Relaxed point defects in Zn3SiAl6P4Se8 (P2)

Each is one defect in a periodic cell, named by the atoms that it adds and removes. Nearby atoms may have rearranged, and its site needn't be the most stable one. Unless it was free, the lattice is the bulk crystal's, which may come from another functional.

One interstitial P atom (Al24P17Se32Si4Zn12, charge +3), loosely relaxed in r2SCAN:
89
Lattice="-0.0328 0 10.968 -10.8244 0 -5.4701 0 -16.6374 0" pbc="T T T"
Se -9.368 -15.22 -4.187
P -9.502 -4.229 -4.078
Se -9.571 -9.747 -4.006
P -7.189 -15.743 -3.545
Al -8.113 -11.159 -2.739
Al -8.125 -5.608 -2.73
Al -5.35 -2.929 -2.604
Se -6.656 -9.746 -1.47
Se -9.4 -1.383 -1.461
Se -3.911 -1.404 -1.471
Se -9.575 -7.029 -1.44
Se -4.161 -7.032 -1.442
Se -6.792 -15.246 -1.277
P -9.455 -12.535 -1.338
P -3.971 -12.532 -1.314
P -6.797 -4.225 -1.334
Si -2.688 -13.856 0.001
Al -5.416 -11.183 -0.005
Zn -8.127 -8.384 -0.005
Zn -2.719 -8.398 0.004
Al -5.425 -5.609 0.029
Al -0.018 -5.618 0.004
Al -2.694 -2.896 0.034
Al -8.15 -2.845 0.022
Si -8.249 -13.784 0.056
Zn -5.254 -0.246 0.132
P -6.816 -12.586 1.313
P -1.382 -12.575 1.333
Se -9.32 -15.292 1.371
Se -3.901 -15.271 1.359
P -9.489 -4.224 1.386
P -4.084 -4.223 1.393
Se -4.179 -9.759 1.477
Se -9.591 -9.725 1.474
Se -6.7 -7.042 1.476
Se -1.292 -7.039 1.464
Se -6.864 -1.396 1.491
Se -1.465 -1.412 1.513
Zn -5.413 -13.855 2.724
Al -8.13 -11.161 2.718
Al -2.717 -11.186 2.744
Al -8.15 -5.606 2.758
Al -2.731 -5.602 2.758
Al -5.443 -2.88 2.765
Al -0.019 -2.879 2.775
Zn -0.136 -13.792 2.889
Se -6.673 -9.758 4.015
Se -1.271 -9.737 4.006
Se -9.588 -7.037 4.049
Se -4.186 -7.022 4.049
Se -9.441 -1.388 3.985
Se -3.992 -1.405 4.003
Se -6.973 -15.279 4.088
Se -1.571 -15.31 4.111
P -4.032 -12.583 4.144
P -9.476 -12.533 4.112
P -6.811 -4.209 4.144
P -1.385 -4.223 4.129
Zn -5.285 -16.555 5.381
Si -8.094 -13.741 5.373
Al -8.29 -2.911 5.428
Si -2.694 -13.827 5.476
Al -5.395 -11.177 5.47
Al -0.031 -11.152 5.489
Zn -8.142 -8.395 5.481
Zn -2.739 -8.389 5.481
Al -5.455 -5.593 5.508
Al -0.024 -5.595 5.49
Al -2.724 -2.843 5.495
Zn -0.026 -0.028 5.466
P -6.829 -12.557 6.814
P -1.4 -12.554 6.814
Se -3.83 -15.276 6.881
Se -1.31 -7.026 6.939
P -4.106 -4.197 6.864
Se -6.798 -1.42 6.882
Se -1.441 -1.388 6.932
Se -4.187 -9.748 6.964
Se -6.716 -7.037 6.952
Zn -0.024 -13.859 8.197
Zn -5.277 -13.749 8.156
Al -2.7 -11.158 8.224
Al -2.752 -5.599 8.237
Al -0.056 -2.894 8.195
Se -1.261 -9.725 9.503
Se -1.503 -15.27 9.612
P -1.388 -4.231 9.602
Zn -0.178 -0.242 10.874
Al -0.032 -11.174 10.967

One interstitial P atom (Al24P17Se32Si4Zn12, charge -1), relaxed in r2SCAN:
89
Lattice="-0.0328 0 10.968 -10.8244 0 -5.4701 0 -16.6374 0" pbc="T T T"
P -9.494 -4.183 -4.119
Se -9.575 -9.837 -4.022
Se -9.644 -15.747 -3.467
Al -8.121 -11.288 -2.807
Al -8.141 -5.552 -2.76
Zn -5.405 -13.839 -2.73
Al -5.44 -2.842 -2.743
Se -6.679 -9.779 -1.533
Se -9.585 -6.976 -1.477
Se -6.929 -15.242 -1.362
P -3.996 -12.557 -1.367
Se -4.121 -7.046 -1.43
P -6.786 -4.214 -1.37
Se -9.483 -1.477 -1.365
Se -4.027 -1.404 -1.448
P -9.457 -12.589 -1.333
Al -5.394 -11.19 -0.068
Zn -8.128 -8.394 -0.109
Zn -5.432 -16.622 0.01
Si -8.129 -13.828 0.008
Si -2.728 -13.844 -0.01
Zn -2.648 -8.49 -0.037
Al -5.439 -5.607 -0.01
Al -0.018 -5.576 -0.004
Al -8.131 -2.869 0.045
Al -2.778 -2.89 -0.008
Zn -0.123 -16.634 0.137
P -6.773 -12.524 1.286
Se -9.309 -15.273 1.37
Se -3.903 -15.274 1.359
P -1.499 -12.593 1.402
Se -4.207 -9.719 1.436
Se -9.608 -9.644 1.369
Se -6.743 -7.032 1.418
Se -1.294 -7.024 1.434
P -9.5 -4.206 1.424
P -4.116 -4.248 1.377
Se -1.561 -1.489 1.476
Se -6.855 -1.396 1.467
Al -8.032 -10.988 2.575
Zn -5.375 -13.817 2.704
Al -2.78 -11.173 2.733
Al -2.735 -5.594 2.735
Al -5.454 -2.867 2.749
Al -0.064 -2.875 2.738
Zn -10.788 -13.825 2.759
Al -8.16 -5.605 2.762
Zn -0.192 -13.893 2.929
P -9.288 -12.373 3.876
Se -6.862 -15.259 4.021
Se -1.27 -9.744 3.973
Se -6.613 -9.643 4.016
Se -9.584 -7.037 4.075
Se -4.16 -7.011 4.053
P -6.827 -4.206 4.124
P -1.403 -4.226 4.123
Se -4.057 -1.415 4.058
Se -9.505 -1.329 4.098
Se -1.694 -15.306 4.226
P -4.05 -12.532 4.178
Si -7.885 -13.582 5.216
Al -0.018 -11.195 5.45
Zn -5.437 -16.582 5.489
Zn -0.053 -16.611 5.507
Al -5.339 -11.08 5.502
Zn -8.163 -8.462 5.51
Zn -2.678 -8.39 5.468
Al -5.458 -5.568 5.491
Al -0.016 -5.555 5.489
Al -8.18 -2.794 5.483
Al -2.745 -2.836 5.496
Si -2.79 -13.827 5.555
Al -10.689 -11.525 5.581
P -9.786 -14.029 6.02
P -1.402 -12.562 6.817
P -6.675 -12.487 6.771
Se -3.953 -15.27 6.923
Se -6.743 -7.011 6.932
Se -1.282 -7.004 6.932
P -4.103 -4.21 6.867
Se -6.872 -1.371 6.934
Se -4.09 -9.673 6.99
Se -1.462 -1.402 6.958
Al -2.75 -5.594 8.221
Al -2.662 -11.176 8.251
Al -0.04 -2.828 8.26
Se -1.58 -15.258 9.576
Se -1.177 -9.884 9.597
P -1.412 -4.219 9.589

One interstitial P atom (Al24P17Se32Si4Zn12, charge -3), loosely relaxed in r2SCAN:
89
Lattice="-0.0328 0 10.968 -10.8244 0 -5.4701 0 -16.6374 0" pbc="T T T"
P -9.516 -4.073 -4.087
Se -9.516 -9.826 -3.971
P -8.829 -13.841 -3.645
Se -9.949 -0.015 -3.515
Al -8.227 -11.648 -2.936
Al -10.73 -2.318 -2.907
Al -8.173 -5.489 -2.749
Se -6.759 -9.894 -1.53
Se -9.551 -6.982 -1.473
Se -4.113 -1.403 -1.505
Se -4.108 -7.099 -1.441
Se -6.94 -15.193 -1.33
P -4.033 -12.529 -1.334
P -6.752 -4.244 -1.337
P -9.555 -12.572 -1.144
Se -9.298 -1.522 -1.038
Zn -8.133 -8.496 -0.099
Al -10.8 -5.459 -0.079
Al -2.931 -2.998 -0.136
Zn -5.447 -16.572 0.024
Si -2.715 -13.8 -0.018
Al -5.441 -11.168 -0.021
Zn -2.65 -8.435 0.025
Al -5.458 -5.697 -0.008
Zn -0.352 -0.167 -0.009
Zn -10.78 -16.625 0.137
Si -8.163 -13.788 0.075
Al -0.005 -5.514 0.051
Al -8.002 -2.942 0.225
P -1.355 -12.637 1.317
Se -1.893 -1.562 1.308
Se -3.868 -15.23 1.371
P -6.774 -12.525 1.37
Se -6.751 -7.109 1.423
P -4.153 -4.335 1.358
Se -9.256 -15.266 1.487
Se -4.127 -9.764 1.477
Se -9.601 -9.632 1.51
Se -1.263 -6.996 1.47
P -9.451 -4.298 1.469
Se -6.743 -1.397 1.571
Zn -0.082 -14.116 2.714
Al -2.615 -11.224 2.687
Al -8.081 -11.08 2.697
Zn -10.766 -13.803 2.767
Zn -5.387 -13.832 2.762
Al -8.135 -5.678 2.806
Al -2.638 -5.478 2.756
Al -5.37 -2.896 2.784
Se -1.205 -9.752 4.003
Se -6.613 -9.618 3.981
Se -4.085 -6.942 4.042
P -1.256 -4.018 4.013
Se -9.54 -1.398 4.012
Se -6.905 -15.225 4.129
P -9.334 -12.469 4.069
P -3.925 -12.541 4.113
P -6.804 -4.225 4.12
Se -4.022 -1.426 4.109
Se -1.568 -15.327 4.245
Se -9.57 -7.031 4.173
Al -5.162 -10.985 5.369
Zn -2.606 -8.339 5.429
Al -8.194 -2.797 5.447
Zn -5.44 -16.597 5.513
Si -2.719 -13.836 5.548
Si -7.884 -13.556 5.451
Al -10.734 -11.295 5.535
Al -5.437 -5.561 5.496
Al -2.676 -2.853 5.493
Al -0.02 -11.164 5.591
Zn -8.111 -8.473 5.566
P -6.45 -12.304 6.664
Se -3.93 -15.255 6.908
P -1.431 -12.536 6.891
Se -1.218 -6.942 6.855
P -4.067 -4.227 6.861
Se -6.872 -1.412 6.913
Se -4.034 -9.588 6.953
Se -6.735 -6.96 6.965
Se -1.452 -1.422 6.995
Zn -5.457 -13.777 8.19
Al -2.735 -5.644 8.194
Al -5.493 -2.875 8.191
Al -0.036 -2.906 8.224
Al -2.723 -11.151 8.274
Se -1.542 -15.192 9.562
Se -1.219 -9.79 9.562
P -1.431 -4.275 9.561

One interstitial P atom (Al24P17Se32Si4Zn12, charge +2, atomic moments summing to 0.5 μB), loosely relaxed in r2SCAN:
89
Lattice="-0.0328 0 10.968 -10.8244 0 -5.4701 0 -16.6374 0" pbc="T T T"
Al -10.82 -11.178 -5.452
Se -9.387 -15.167 -4.186
P -9.502 -4.242 -4.112
Se -9.574 -9.746 -3.983
P -7.418 -16.011 -3.275
Al -8.11 -11.172 -2.726
Al -8.13 -5.606 -2.749
Al -5.369 -2.949 -2.693
Se -6.648 -9.752 -1.47
Se -9.57 -7.035 -1.457
Se -4.141 -7.038 -1.456
Se -3.99 -1.393 -1.49
P -6.792 -4.233 -1.364
Se -9.42 -1.394 -1.45
P -9.453 -12.522 -1.299
P -3.98 -12.545 -1.312
Se -6.768 -15.065 -1.134
Zn -10.839 -16.63 0.016
Si -2.693 -13.852 0.017
Al -5.416 -11.194 0.007
Zn -8.131 -8.406 -0.02
Zn -2.718 -8.413 0.001
Al -5.419 -5.606 -0.003
Al -0.029 -5.613 -0.015
Al -8.131 -2.852 0.006
Al -2.721 -2.871 -0.011
Si -8.229 -13.744 0.13
Zn -5.305 -0.139 0.113
P -1.387 -12.566 1.348
Se -9.334 -15.262 1.42
Se -3.875 -15.264 1.403
P -6.822 -12.527 1.385
Se -6.689 -7.06 1.429
Se -1.29 -7.043 1.444
P -9.486 -4.234 1.358
P -4.078 -4.221 1.363
Se -4.173 -9.761 1.482
Se -9.594 -9.713 1.483
Se -6.861 -1.392 1.471
Se -1.459 -1.411 1.471
Zn -5.412 -13.843 2.747
Al -8.147 -5.642 2.708
Al -2.721 -5.594 2.731
Al -5.439 -2.877 2.739
Al -0.014 -2.877 2.733
Al -2.715 -11.186 2.758
Al -8.127 -11.119 2.769
Zn -0.127 -13.775 2.907
Se -6.667 -9.707 4.044
Se -1.263 -9.732 4.009
Se -9.585 -7.041 4.045
Se -4.159 -7.026 4.028
Se -9.438 -1.413 3.985
Se -3.992 -1.405 3.982
Se -6.96 -15.266 4.099
Se -1.567 -15.295 4.125
P -9.457 -12.521 4.145
P -6.801 -4.268 4.067
P -1.378 -4.215 4.101
P -4.028 -12.569 4.167
Zn -5.331 -16.555 5.403
Si -8.069 -13.747 5.41
Al -8.246 -2.974 5.377
Si -2.7 -13.828 5.499
Al -5.401 -11.158 5.485
Al -0.038 -11.15 5.505
Zn -8.15 -8.387 5.513
Zn -2.727 -8.391 5.477
Al -5.442 -5.599 5.477
Al -0.024 -5.594 5.46
Al -2.726 -2.838 5.469
Se -6.729 -1.61 6.705
P -1.403 -12.55 6.836
P -6.81 -12.535 6.822
P -4.068 -4.233 6.838
Se -3.854 -15.28 6.875
Se -6.703 -7.026 6.947
Se -1.282 -7.036 6.922
Se -1.433 -1.395 6.917
Se -4.169 -9.734 6.972
Zn -5.323 -13.776 8.142
Zn -0.029 -13.84 8.243
Al -2.705 -11.163 8.247
Al -2.729 -5.613 8.213
Al -0.046 -2.895 8.177
Se -1.251 -9.73 9.511
Se -1.522 -15.266 9.616
P -1.395 -4.222 9.58
Zn -0.146 -0.202 10.872

One interstitial Zn atom (Al24P16Se32Si4Zn13, charge +2), loosely relaxed in r2SCAN:
89
Lattice="-0.0328 0 10.968 -10.8244 0 -5.4701 0 -16.6374 0" pbc="T T T"
Al -10.822 -11.195 -5.463
Se -9.448 -15.219 -4.185
P -9.466 -4.223 -4.101
Se -9.58 -9.756 -3.992
Al -8.124 -11.189 -2.731
Al -8.122 -5.614 -2.73
Al -5.358 -2.91 -2.682
Zn -8.122 0 -2.729
Se -6.669 -9.757 -1.47
Se -3.971 -1.395 -1.459
Se -9.56 -7.038 -1.434
Se -4.138 -7.036 -1.441
P -6.777 -4.223 -1.362
Se -6.796 -15.218 -1.275
P -9.452 -12.571 -1.33
P -4.007 -12.554 -1.322
Se -9.52 -1.436 -1.349
Si -8.183 -13.815 0.044
Si -2.709 -13.848 0.004
Al -5.425 -11.195 0.001
Zn -8.13 -8.425 0.013
Zn -2.711 -8.429 0.004
Al -10.837 -5.597 0.009
Al -5.412 -5.604 0.014
Al -2.711 -2.868 0.004
Al -8.076 -2.882 0.065
Zn -5.313 -0.093 0.096
P -6.82 -12.576 1.339
P -1.415 -12.552 1.331
Se -9.304 -15.284 1.398
Se -3.867 -15.269 1.403
Se -1.283 -7.036 1.449
P -9.483 -4.225 1.387
P -4.068 -4.222 1.382
Se -9.597 -9.758 1.487
Se -4.193 -9.749 1.476
Se -6.697 -7.041 1.453
Se -6.838 -1.388 1.485
Se -1.448 -1.398 1.465
Zn -5.422 -13.863 2.738
Al -2.736 -11.183 2.745
Al -2.727 -5.609 2.749
Al -0.06 -2.911 2.691
Zn -0.097 -13.805 2.801
Al -8.14 -11.195 2.753
Al -8.139 -5.617 2.753
Al -5.422 -2.875 2.76
Se -6.684 -9.757 4.019
Se -1.265 -9.755 4.011
Se -4.167 -7.037 4.048
Se -9.439 -1.386 4.021
Se -4.006 -1.397 4.025
Se -6.975 -15.282 4.11
Se -1.571 -15.269 4.108
Se -9.577 -7.043 4.053
P -6.795 -4.226 4.118
P -1.378 -4.223 4.117
P -9.461 -12.576 4.165
P -4.05 -12.568 4.153
Zn -5.347 -16.537 5.411
Al -8.201 -2.882 5.44
Si -8.097 -13.814 5.463
Si -2.727 -13.821 5.488
Al -5.432 -11.189 5.486
Al -0.024 -11.19 5.488
Zn -8.146 -8.424 5.497
Zn -2.727 -8.417 5.488
Al -5.438 -5.595 5.496
Al -2.727 -2.839 5.487
Zn -0.109 -16.536 5.566
P -6.828 -12.57 6.835
P -1.406 -12.567 6.824
Se -3.882 -15.269 6.867
Se -6.714 -7.035 6.941
Se -1.287 -7.036 6.927
P -4.072 -4.223 6.86
Se -6.759 -1.437 6.857
Se -4.19 -9.756 6.964
Se -1.448 -1.4 6.951
Zn -0.034 -13.864 8.238
Zn -5.358 -13.804 8.174
Al -2.72 -11.183 8.233
Al -2.726 -5.609 8.229
Al -0.03 -2.876 8.217
Se -1.262 -9.75 9.5
Se -1.586 -15.27 9.572
P -1.383 -4.223 9.597
Zn -0.14 -0.091 10.88
Al -0.038 -5.606 10.963

One interstitial Zn atom (Al24P16Se32Si4Zn13, charge +1, atomic moments summing to 0.4 μB), loosely relaxed in r2SCAN:
89
Lattice="-0.0328 0 10.968 -10.8244 0 -5.4701 0 -16.6374 0" pbc="T T T"
Se -9.478 -15.268 -4.141
P -9.471 -4.216 -4.103
Se -9.582 -9.772 -3.989
Al -8.114 -11.213 -2.737
Al -8.123 -5.598 -2.732
Al -5.361 -2.905 -2.689
Zn -8.136 -0.015 -2.719
Se -6.661 -9.766 -1.479
Se -3.972 -1.406 -1.455
Se -9.559 -7.029 -1.45
Se -4.136 -7.043 -1.438
P -6.771 -4.222 -1.359
Se -6.797 -15.225 -1.304
P -9.464 -12.56 -1.323
P -4.006 -12.56 -1.321
Se -9.52 -1.453 -1.326
Si -2.7 -13.852 0.001
Al -5.426 -11.208 0.004
Zn -8.127 -8.429 -0.012
Zn -2.711 -8.446 0.007
Al -10.832 -5.596 0.003
Al -5.413 -5.611 0.013
Al -0.005 -5.607 -0.001
Al -2.719 -2.883 0.003
Zn -0.103 -0.097 -0.043
Si -8.192 -13.788 0.056
Al -8.077 -2.89 0.074
Zn -5.33 -0.07 0.063
P -1.404 -12.56 1.332
Se -9.303 -15.272 1.406
Se -3.874 -15.269 1.389
P -6.822 -12.565 1.353
Se -6.703 -7.045 1.444
Se -1.286 -7.038 1.447
P -9.483 -4.237 1.393
P -4.074 -4.234 1.383
Se -4.189 -9.759 1.479
Se -9.588 -9.73 1.466
Se -6.828 -1.39 1.476
Se -1.471 -1.42 1.469
Zn -5.426 -13.861 2.741
Al -8.14 -11.182 2.746
Al -2.724 -11.195 2.749
Al -2.727 -5.611 2.749
Al -0.06 -2.902 2.698
Zn -0.086 -13.824 2.806
Al -8.142 -5.629 2.755
Al -5.424 -2.876 2.758
Se -6.686 -9.734 4.026
Se -1.265 -9.745 4.012
Se -4.168 -7.03 4.048
Se -9.449 -1.388 4.026
Se -4.025 -1.399 4.038
Se -6.974 -15.258 4.1
Se -1.567 -15.269 4.101
P -9.448 -12.554 4.136
P -4.05 -12.566 4.147
Se -9.574 -7.049 4.069
P -6.798 -4.233 4.114
P -1.381 -4.224 4.118
Zn -5.368 -16.507 5.415
Al -8.201 -2.88 5.436
Si -8.094 -13.777 5.461
Si -2.73 -13.82 5.49
Al -10.848 -11.213 5.492
Al -5.417 -11.178 5.482
Al -0.026 -11.191 5.496
Zn -8.147 -8.44 5.515
Zn -2.722 -8.412 5.484
Al -5.441 -5.594 5.498
Al -2.729 -2.835 5.487
Zn -0.1 -16.509 5.563
P -1.406 -12.566 6.83
P -6.793 -12.546 6.819
Se -3.892 -15.272 6.875
Se -6.719 -7.027 6.947
Se -1.281 -7.028 6.924
P -4.071 -4.225 6.859
Se -6.764 -1.445 6.851
Se -1.434 -1.404 6.943
Se -4.172 -9.732 6.961
Zn -0.025 -13.855 8.237
Zn -5.359 -13.805 8.164
Al -2.726 -11.19 8.23
Al -2.728 -5.614 8.228
Al -0.028 -2.877 8.221
Se -1.263 -9.752 9.5
Se -1.57 -15.278 9.582
P -1.384 -4.232 9.594

One interstitial Al atom (Al25P16Se32Si4Zn12, charge +3), relaxed in r2SCAN:
89
Lattice="-0.0328 0 10.968 -10.8244 0 -5.4701 0 -16.6374 0" pbc="T T T"
Se -9.45 -15.236 -4.165
P -9.469 -4.236 -4.102
Se -9.579 -9.749 -3.996
Al -8.124 -11.171 -2.73
Al -8.121 -5.63 -2.732
Al -8.122 0 -2.731
Al -5.334 -2.93 -2.647
Se -6.668 -9.75 -1.465
Se -3.944 -1.394 -1.467
Se -9.561 -7.044 -1.434
Se -4.141 -7.04 -1.444
P -6.775 -4.236 -1.361
Se -9.515 -1.416 -1.37
Se -6.795 -15.236 -1.297
P -9.463 -12.554 -1.332
P -4.011 -12.563 -1.32
Si -2.711 -13.853 0.005
Al -5.423 -11.189 -0.003
Al 0 -11.188 0.011
Zn -8.131 -8.423 0.025
Zn -2.711 -8.429 0.005
Al -10.835 -5.604 0.007
Al -5.404 -5.616 0.02
Al -2.709 -2.884 0.005
Si -8.228 -13.801 0.051
Al -8.038 -2.897 0.084
Zn -5.292 -0.143 0.104
P -6.823 -12.59 1.318
P -1.409 -12.563 1.328
Se -9.305 -15.287 1.412
Se -3.888 -15.277 1.389
P -9.484 -4.216 1.375
P -4.07 -4.222 1.386
Se -9.594 -9.764 1.498
Se -4.188 -9.756 1.476
Se -6.698 -7.037 1.462
Se -1.278 -7.042 1.453
Se -6.844 -1.376 1.5
Se -1.477 -1.391 1.476
Zn -5.418 -13.855 2.726
Al -2.73 -11.184 2.745
Al -2.716 -5.606 2.746
Al -0.086 -2.93 2.653
Zn -0.134 -13.79 2.845
Al -8.141 -11.21 2.754
Al -8.138 -5.606 2.753
Al -5.424 -2.879 2.762
Se -6.687 -9.766 4.009
Se -1.267 -9.748 4.006
Se -9.577 -7.036 4.044
Se -4.158 -7.024 4.048
Se -9.433 -1.378 4.006
Se -4.02 -1.399 4.033
Se -6.972 -15.285 4.094
Se -1.597 -15.279 4.107
P -4.052 -12.566 4.149
P -6.793 -4.216 4.13
P -1.371 -4.213 4.123
P -9.459 -12.59 4.189
Zn -5.316 -16.494 5.382
Al -8.238 -2.897 5.422
Si -8.052 -13.801 5.454
Si -2.728 -13.808 5.488
Al -5.419 -11.173 5.482
Al -0.037 -11.172 5.495
Zn -8.147 -8.422 5.484
Zn -2.727 -8.41 5.489
Al -5.442 -5.602 5.501
Al -2.725 -2.834 5.488
Zn -0.138 -16.494 5.593
P -6.818 -12.553 6.838
P -1.403 -12.567 6.826
Se -3.857 -15.28 6.869
Se -6.713 -7.047 6.941
Se -1.294 -7.027 6.93
P -4.08 -4.213 6.852
Se -6.762 -1.415 6.875
Se -1.434 -1.398 6.943
Se -4.19 -9.747 6.97
Zn -5.32 -13.789 8.131
Zn -0.036 -13.855 8.249
Al -2.726 -11.184 8.23
Al -2.734 -5.606 8.231
Al -0.029 -2.879 8.213
Se -1.268 -9.756 9.499
Se -1.564 -15.274 9.589
P -1.382 -4.222 9.591
Zn -0.161 -0.143 10.871
Al -0.048 -5.617 10.957

One interstitial Al atom (Al25P16Se32Si4Zn12, charge +2, atomic moments summing to 0.4 μB), relaxed in r2SCAN:
89
Lattice="-0.0328 0 10.968 -10.8244 0 -5.4701 0 -16.6374 0" pbc="T T T"
P -9.475 -4.218 -4.099
Se -9.536 -15.397 -4.035
Se -9.579 -9.763 -3.996
Al -8.1 -11.195 -2.754
Al -8.12 -5.605 -2.736
Al -8.21 -0.076 -2.664
Al -5.35 -2.916 -2.646
Se -6.656 -9.753 -1.485
Se -3.948 -1.403 -1.455
P -9.457 -12.575 -1.356
Se -9.566 -7.013 -1.45
Se -4.135 -7.038 -1.434
Se -6.813 -15.256 -1.303
P -4.001 -12.57 -1.345
P -6.769 -4.237 -1.348
Se -9.536 -1.509 -1.268
Si -2.691 -13.858 -0.017
Si -8.215 -13.802 0.041
Al -5.414 -11.202 -0.027
Zn -8.126 -8.407 -0.025
Zn -2.707 -8.445 0.007
Al -10.833 -5.592 0.017
Al -5.409 -5.621 0.026
Al -0.014 -5.61 -0.002
Al -2.728 -2.901 0.014
Zn -0.135 -0.149 -0.011
Al -8.036 -2.934 0.128
Zn -5.3 -0.126 0.101
P -6.814 -12.577 1.304
P -1.373 -12.586 1.31
Se -9.306 -15.282 1.402
Se -3.875 -15.271 1.369
Se -9.596 -9.716 1.432
P -9.484 -4.242 1.416
P -4.088 -4.23 1.398
Se -4.177 -9.778 1.468
Se -6.706 -7.04 1.457
Se -1.286 -7.034 1.454
Se -6.837 -1.385 1.509
Se -1.522 -1.434 1.495
Zn -5.415 -13.855 2.722
Al -2.701 -11.21 2.723
Al -8.13 -11.145 2.697
Al -2.723 -5.604 2.749
Al -0.098 -2.933 2.677
Zn -0.112 -13.867 2.823
Zn -10.844 -13.835 2.78
Al -8.139 -5.628 2.78
Al -5.429 -2.876 2.777
Se -6.669 -9.723 3.993
Se -1.258 -9.747 3.981
Se -9.456 -1.373 4.028
Se -1.613 -15.282 4.122
Se -6.958 -15.242 4.061
P -4.038 -12.56 4.135
P -9.427 -12.501 4.089
Se -9.58 -7.046 4.073
Se -4.161 -7.017 4.051
P -6.798 -4.217 4.141
P -1.388 -4.218 4.138
Se -4.044 -1.401 4.068
Zn -5.345 -16.442 5.373
Si -8.055 -13.702 5.396
Al -8.235 -2.877 5.432
Si -2.733 -13.803 5.492
Al -10.832 -11.201 5.474
Al -0.022 -11.177 5.464
Al -5.391 -11.14 5.462
Zn -8.141 -8.451 5.505
Zn -2.704 -8.403 5.47
Al -5.443 -5.595 5.508
Al -2.735 -2.832 5.504
Zn -0.155 -16.492 5.606
P -1.391 -12.561 6.812
P -6.769 -12.5 6.79
Se -3.865 -15.275 6.874
Se -6.717 -7.033 6.947
Se -1.289 -7.018 6.93
P -4.087 -4.211 6.868
Se -6.777 -1.419 6.895
Se -4.155 -9.713 6.953
Se -1.441 -1.407 6.963
Zn -5.344 -13.778 8.108
Al -2.717 -11.179 8.212
Al -2.736 -5.606 8.234
Al -0.026 -2.878 8.234
Se -1.267 -9.751 9.495
Se -1.524 -15.283 9.593
P -1.388 -4.226 9.598

One interstitial Si atom (Al24P16Se32Si5Zn12, charge +4), loosely relaxed in r2SCAN:
89
Lattice="-0.0328 0 10.968 -10.8244 0 -5.4701 0 -16.6374 0" pbc="T T T"
Al -10.823 -11.183 -5.453
Se -9.413 -15.308 -4.108
P -9.471 -4.241 -4.104
Se -9.577 -9.743 -3.998
Al -8.123 -11.157 -2.73
Al -8.121 -5.639 -2.731
Si -8.122 -0.008 -2.73
Al -5.323 -2.942 -2.625
Se -6.671 -9.742 -1.463
Se -3.927 -1.396 -1.483
Se -6.833 -15.309 -1.351
Se -9.558 -7.049 -1.432
Se -4.137 -7.041 -1.445
P -6.772 -4.241 -1.36
Se -9.479 -1.349 -1.412
P -9.47 -12.55 -1.34
P -4.017 -12.574 -1.32
Si -2.709 -13.857 0.004
Al -5.425 -11.184 -0.009
Zn -8.131 -8.419 0.037
Zn -2.711 -8.432 0.005
Al -10.83 -5.608 0.003
Al -5.401 -5.63 0.026
Al -2.71 -2.895 0.004
Si -8.251 -13.778 0.058
Al -8.013 -2.912 0.095
Zn -5.271 -0.196 0.105
P -6.82 -12.597 1.311
P -1.404 -12.572 1.33
Se -9.293 -15.285 1.406
Se -3.908 -15.278 1.372
P -9.482 -4.212 1.37
P -4.074 -4.223 1.386
Se -9.601 -9.763 1.505
Se -4.189 -9.761 1.476
Se -6.692 -7.041 1.473
Se -1.283 -7.041 1.452
Se -6.845 -1.376 1.501
Se -1.492 -1.396 1.49
Al -0.095 -2.942 2.633
Zn -5.419 -13.857 2.727
Al -2.727 -11.181 2.746
Al -2.717 -5.607 2.749
Al -8.141 -11.205 2.753
Al -8.138 -5.611 2.753
Al -5.422 -2.88 2.771
Zn -0.151 -13.79 2.866
Se -6.681 -9.763 3.999
Se -1.267 -9.742 4.006
Se -9.582 -7.043 4.032
Se -4.162 -7.023 4.047
Se -9.43 -1.375 4.006
Se -6.985 -15.284 4.101
Se -1.62 -15.28 4.093
P -4.055 -12.567 4.147
P -6.794 -4.212 4.135
P -1.365 -4.205 4.127
Se -4.042 -1.39 4.058
P -9.462 -12.596 4.194
Zn -5.301 -16.434 5.381
Si -8.03 -13.778 5.448
Al -8.262 -2.912 5.41
Si -2.726 -13.799 5.487
Al -5.415 -11.161 5.476
Al -0.043 -11.161 5.499
Zn -8.146 -8.42 5.471
Zn -2.728 -8.404 5.489
Al -5.443 -5.606 5.502
Al -2.727 -2.83 5.486
Zn -0.155 -16.434 5.597
P -6.811 -12.551 6.845
P -1.402 -12.566 6.83
P -4.085 -4.205 6.849
Se -3.835 -15.276 6.882
Se -6.716 -7.048 6.938
Se -1.291 -7.022 6.929
Se -1.411 -1.394 6.918
Se -6.799 -1.349 6.92
Se -4.19 -9.744 6.971
Zn -5.307 -13.791 8.113
Zn -0.036 -13.857 8.248
Al -2.729 -11.181 8.233
Al -2.734 -5.606 8.229
Al -0.028 -2.88 8.207
Se -1.266 -9.759 9.5
Se -1.545 -15.279 9.604
P -1.377 -4.222 9.59
Al -0.049 -5.632 10.949
Zn -0.181 -0.195 10.871
